Fe6AlGaGe4 (Immm)

This crystal was built from Fe3GaGe2 (P6/mmm; itself a constructed crystal) by replacing 50% of the Ga by Al in an ordered pattern.

We optimised the atoms and lattice with plane-wave r2SCAN in our DFT code, keeping the symmetry. For comparison we relaxed it with the hybrid HSE06 (our DFT code) and PBEsol (our DFT code).

Computing times, on virtual CPUs of a shared AMD EPYC server
Method | k-points | One run
r2SCAN (our DFT code) | 8×8×8 | 2.6 min on 2 CPUs
PBEsol (our DFT code) | 8×8×8 | 1.8 min on 2 CPUs
r2SCAN+rVV10 (our DFT code) | 8×8×8 | 88 s on 2 CPUs
HSE06 (our DFT code) | 8×8×8 | 2.4 min on 16 CPUs
HISS (our DFT code) | 8×8×8 | 2.5 min on 16 CPUs
PBEsol+DMFT (w2dynamics) | 8×8×8 | not given
One run is the wall time to compute the 12-atom cell from scratch, at fixed geometry with those k-points, plus any analysis of its bands, orbitals and charges, which differs between methods. DMFT's k-points and times are for primitive cells, which can have fewer atoms, and one run covers its bands and all the iterations of its loop.

r2SCAN tends to overstate a metal's moments. HSE06 tends to make a metal's bands too wide and its moments too large, so a GGA is often nearer to measurement. Bulk Fe6AlGaGe4 was computed with parallel spins. At its relaxed geometry under PBEsol, the lower of two antiparallel starts ends within 15 meV per magnetic atom, so the true order is left open. That test may not hold for r2SCAN, which finds much larger moments.

The crystal is orthorhombic (Immm). Its primitive cell in extended XYZ format, in Å:
12
Lattice="4.9948 0 0 -2.4974 4.3234 4.0505 -2.4974 -4.3234 4.0505" pbc="T T T"
Fe 2.497 0 0
Fe -2.497 0 4.05
Fe -1.249 -2.158 4.05
Fe 1.249 2.158 4.05
Fe 1.249 -2.158 4.05
Fe -1.249 2.158 4.05
Al 0 0 0
Ga 0 0 4.05
Ge -2.497 -1.441 6.08
Ge 2.497 -1.441 2.021
Ge 2.497 1.441 2.021
Ge -2.497 1.441 6.08

At 0 K, r2SCAN finds no imaginary vibration at the zone centre.

Property | Method and value
Formation energy (eV/atom) | r2SCAN gives −0.059, HSE06 gives −0.016, PBEsol gives −0.231
Spin moment per atom (μB) | r2SCAN gives 1.00, HSE06 gives 1.23, PBEsol gives 0.72
Volume per atom (Å³) | r2SCAN gives 14.58, HSE06 gives 15.47, PBEsol gives 13.89
Bulk modulus (GPa) | PBEsol gives 163

It has no band gap in r2SCAN, and the states at the Fermi level are mainly Fe d. It has none in HSE06 or HISS either. r2SCAN-L in the program VASP has no result, as it failed a test of convergence. Dynamical mean-field theory (PBEsol+DMFT in w2dynamics; U = 6.6 eV and J = 0.82 eV on Fe d) describes the paramagnet at 600 K. Such results depend on U and J. The paramagnet is a metal whose quasiparticles are damped, so its mass enhancement is rough. It has a mass enhancement of 3.2 and unscreened d moments of up to 1.3 μB.